Relaxed surfaces of Cu19Pd3Au12Ag2 (C2/m)

Miller indices refer to the conventional cell with roughly a = 7.8 Å, b = 7.8 Å, c = 16.6 Å, beta = 96.8°. A slab's termination, or an adsorbate's site, needn't be the most stable one. Unless it was free, the lattice is the bulk crystal's, which may come from another functional.

A (001) slab (2 Ag, 12 Au, 19 Cu and 3 Pd atoms), relaxed in r2SCAN:
36
Lattice="5.5544 0 0 -0.0031 5.5544 0 0 0 28.7867" pbc="T T F"
Ag 0.002 0.002 7.159
Au 2.779 0.002 7.331
Au 0 2.779 7.331
Au 2.777 2.779 7.355
Cu 1.345 1.346 9.115
Cu 4.211 1.346 9.115
Cu 1.343 4.212 9.115
Cu 4.209 4.212 9.115
Cu 0.001 0.001 10.873
Au 2.778 0.001 10.879
Au -0.001 2.778 10.879
Pd 2.777 2.778 10.905
Cu 1.335 1.336 12.639
Cu 4.219 1.336 12.639
Cu 1.334 4.219 12.639
Cu 4.217 4.219 12.639
Cu 0 0 14.393
Au 2.777 0 14.393
Au -0.002 2.777 14.393
Pd 2.776 2.777 14.393
Cu 1.334 1.335 16.147
Cu 4.218 1.335 16.148
Cu 1.333 4.218 16.148
Cu 4.216 4.218 16.148
Pd 2.775 2.776 17.881
Au 5.552 2.776 17.907
Au 2.773 5.553 17.907
Cu 5.55 5.553 17.913
Cu 1.342 1.343 19.672
Cu 4.208 1.343 19.672
Cu 1.341 4.209 19.672
Cu 4.207 4.209 19.672
Au 2.774 2.776 21.432
Au 5.551 2.776 21.456
Au 2.773 5.553 21.456
Ag 5.55 5.553 21.628
